Relaxed structures: Immm Na2PtO2(001) on P42/mnm SnO2(100)

1 cell of Na2PtO2(001) on 1 of SnO2(100), with [100] along [001]; the film is strained by +4.7% and +2.2% in the plane and −2.1% along its normal. The learned potential PET-MAD placed the film on the substrate, for up to three pairs of terminations. DFT then relaxed up to 6 Å on each side of the interface, with the rest of the substrate held and the rest of the film rigid, and the same atoms of each slab alone.

The interface (8 Na, 24 O, 4 Pt and 8 Sn atoms), relaxed in r2SCAN+rVV10:
44
Lattice="3.2048 0 0 0 4.7519 0 0 0 50.4" pbc="T T F"
O 3.204 1.725 7.033
Sn 1.601 2.321 8.068
O 0 3.425 8.927
O 1.601 0.973 9.585
Sn 3.203 0.005 10.469
O 1.601 3.822 11.377
O 0 1.451 11.929
Sn 1.602 2.376 12.841
O 0 3.3 13.765
O 1.602 0.923 14.294
Sn 0 0 15.217
O 1.602 3.828 16.141
O 0 1.452 16.67
Sn 1.602 2.376 17.593
O 0 3.3 18.517
O 1.602 0.923 19.046
Sn 0 0 19.969
O 1.603 3.795 20.841
O 0 1.402 21.483
Sn 1.603 2.398 22.343
O 0 3.415 23.129
O 1.603 1.092 23.96
Sn 0 4.723 24.702
O 1.603 3.686 25.448
O 0 0.695 26.798
Na 0 2.899 26.802
Pt 1.603 0.652 28.073
O 0 0.626 29.38
Na 0.001 3.007 29.762
Na 1.603 0.636 31.064
O 1.604 3.013 31.419
Pt 0.001 3.015 32.714
O 1.604 3.016 34.015
Na 1.603 0.64 34.325
Na 0.001 3.016 35.681
O 0.001 0.64 35.992
Pt 1.604 0.639 37.293
O 0.001 0.64 38.594
Na 0.007 3.014 38.946
Na 1.601 0.64 40.25
O 1.608 3.017 40.649
Pt 0.005 3.016 41.959
O 1.608 3.031 43.229
Na 1.604 0.655 43.363

The strained slab of Immm Na2PtO2(001) alone (8 Na, 8 O and 4 Pt atoms), relaxed in r2SCAN+rVV10:
20
Lattice="3.2048 0 0 0 4.7519 0 0 0 30.24" pbc="T T F"
Na 0.004 3.102 6.78
O 0.006 0.731 6.902
Pt 1.608 0.692 8.183
O 0.006 0.65 9.493
Na 0.005 3.029 9.874
Na 1.609 0.652 11.177
O 1.606 3.027 11.535
Pt 0.004 3.026 12.83
O 1.606 3.027 14.13
Na 1.606 0.651 14.441
Na 0.003 3.027 15.797
O 0.003 0.651 16.108
Pt 1.606 0.65 17.408
O 0.004 0.651 18.709
Na 0.009 3.025 19.062
Na 1.604 0.651 20.366
O 1.611 3.028 20.764
Pt 0.008 3.027 22.074
O 1.611 3.042 23.345
Na 1.606 0.666 23.479
